Relaxed surfaces of Pt3Ru4 (Pnma)

Miller indices refer to the conventional cell with roughly a = 30.9 Å, b = 2.7 Å, c = 4.7 Å. A slab's termination, or an adsorbate's site, needn't be the most stable one. Unless it was free, the lattice is the bulk crystal's, which may come from another functional.

A (100) slab (12 Pt and 16 Ru atoms), relaxed in r2SCAN:
28
Lattice="2.7276 0 0 0 4.7281 0 0 0 43.069" pbc="T T F"
Pt 2.046 2.755 7.217
Pt 0.682 0.42 7.254
Pt 0.682 3.549 9.544
Ru 2.046 1.191 9.565
Ru 0.682 0.409 11.652
Ru 2.046 2.748 11.704
Ru 2.046 1.181 13.79
Ru 0.682 3.546 13.779
Ru 0.682 0.387 15.857
Ru 2.046 2.766 15.91
Pt 2.046 1.178 18.042
Ru 0.682 3.549 18.02
Pt 2.046 2.763 20.331
Pt 0.682 0.383 20.364
Pt 0.682 1.965 22.738
Pt 2.046 4.345 22.705
Ru 2.046 1.179 25.049
Pt 0.682 3.55 25.027
Ru 0.682 1.962 27.159
Ru 2.046 4.341 27.212
Ru 2.046 1.182 29.29
Ru 0.682 3.547 29.279
Ru 0.682 1.981 31.365
Ru 2.046 4.319 31.417
Pt 2.046 1.179 33.525
Ru 0.682 3.537 33.504
Pt 2.046 4.309 35.815
Pt 0.682 1.973 35.852

A (100) slab with F added as an adsorbate (1 F, 24 Pt and 32 Ru atoms), relaxed in r2SCAN with the first 48 atoms held:
57
Lattice="-5.4552 0 0 -2.7276 -4.7281 0 0 0 43.069" pbc="T T F"
Pt -7.501 -4.309 6.004
Pt -4.773 -4.309 6.004
Pt -6.137 -1.973 5.967
Pt -3.41 -1.973 5.967
Ru -6.137 -3.537 8.315
Ru -3.41 -3.537 8.315
Pt -4.773 -1.179 8.294
Pt -2.046 -1.179 8.294
Ru -7.501 -4.319 10.402
Ru -4.773 -4.319 10.402
Ru -6.137 -1.981 10.454
Ru -3.41 -1.981 10.454
Ru -6.137 -3.547 12.54
Ru -3.41 -3.547 12.54
Ru -4.773 -1.182 12.529
Ru -2.046 -1.182 12.529
Ru -7.501 -4.341 14.607
Ru -4.773 -4.341 14.607
Ru -6.137 -1.962 14.66
Ru -3.41 -1.962 14.66
Pt -6.137 -3.55 16.792
Pt -3.41 -3.55 16.792
Ru -4.773 -1.179 16.77
Ru -2.046 -1.179 16.77
Pt -7.501 -4.345 19.114
Pt -4.773 -4.345 19.114
Pt -6.137 -1.965 19.081
Pt -3.41 -1.965 19.081
Pt -4.773 -2.763 21.488
Pt -2.046 -2.763 21.488
Pt -3.41 -0.383 21.455
Pt -0.682 -0.383 21.455
Ru -6.137 -3.549 23.799
Ru -3.41 -3.549 23.799
Pt -4.773 -1.178 23.777
Pt -2.046 -1.178 23.777
Ru -4.773 -2.766 25.909
Ru -2.046 -2.766 25.909
Ru -3.41 -0.387 25.962
Ru -0.682 -0.387 25.962
Ru -6.137 -3.546 28.04
Ru -3.41 -3.546 28.04
Ru -4.773 -1.181 28.029
Ru -2.046 -1.181 28.029
Ru -4.773 -2.748 30.115
Ru -2.046 -2.748 30.115
Ru -3.41 -0.409 30.167
Ru -0.682 -0.409 30.167
Pt -3.41 -3.572 32.297
Pt -6.137 -3.546 32.277
Ru -4.756 -1.2 32.274
Ru -2.063 -1.2 32.274
Pt -4.777 -2.72 34.608
Pt -2.043 -2.72 34.608
Pt -3.41 -0.392 34.567
Pt -0.682 -0.373 34.592
F -0.68 -0.387 36.559

A (100) slab with F added as an adsorbate (1 F, 24 Pt and 32 Ru atoms), relaxed in r2SCAN with the first 48 atoms held:
57
Lattice="-5.4552 0 0 -2.7276 -4.7281 0 0 0 43.069" pbc="T T F"
Pt -7.501 -4.309 6.004
Pt -4.773 -4.309 6.004
Pt -6.137 -1.973 5.967
Pt -3.41 -1.973 5.967
Ru -6.137 -3.537 8.315
Ru -3.41 -3.537 8.315
Pt -4.773 -1.179 8.294
Pt -2.046 -1.179 8.294
Ru -7.501 -4.319 10.402
Ru -4.773 -4.319 10.402
Ru -6.137 -1.981 10.454
Ru -3.41 -1.981 10.454
Ru -6.137 -3.547 12.54
Ru -3.41 -3.547 12.54
Ru -4.773 -1.182 12.529
Ru -2.046 -1.182 12.529
Ru -7.501 -4.341 14.607
Ru -4.773 -4.341 14.607
Ru -6.137 -1.962 14.66
Ru -3.41 -1.962 14.66
Pt -6.137 -3.55 16.792
Pt -3.41 -3.55 16.792
Ru -4.773 -1.179 16.77
Ru -2.046 -1.179 16.77
Pt -7.501 -4.345 19.114
Pt -4.773 -4.345 19.114
Pt -6.137 -1.965 19.081
Pt -3.41 -1.965 19.081
Pt -4.773 -2.763 21.488
Pt -2.046 -2.763 21.488
Pt -3.41 -0.383 21.455
Pt -0.682 -0.383 21.455
Ru -6.137 -3.549 23.799
Ru -3.41 -3.549 23.799
Pt -4.773 -1.178 23.777
Pt -2.046 -1.178 23.777
Ru -4.773 -2.766 25.909
Ru -2.046 -2.766 25.909
Ru -3.41 -0.387 25.962
Ru -0.682 -0.387 25.962
Ru -6.137 -3.546 28.04
Ru -3.41 -3.546 28.04
Ru -4.773 -1.181 28.029
Ru -2.046 -1.181 28.029
Ru -4.773 -2.748 30.115
Ru -2.046 -2.748 30.115
Ru -3.41 -0.409 30.167
Ru -0.682 -0.409 30.167
Ru -2.046 -1.195 32.241
Pt -6.138 -3.546 32.268
Pt -3.409 -3.546 32.268
Ru -4.773 -1.181 32.408
Pt -4.773 -2.756 34.61
Pt -2.046 -2.773 34.589
Pt -3.419 -0.44 34.576
Pt -0.673 -0.44 34.576
F -4.773 -4.54 36.295
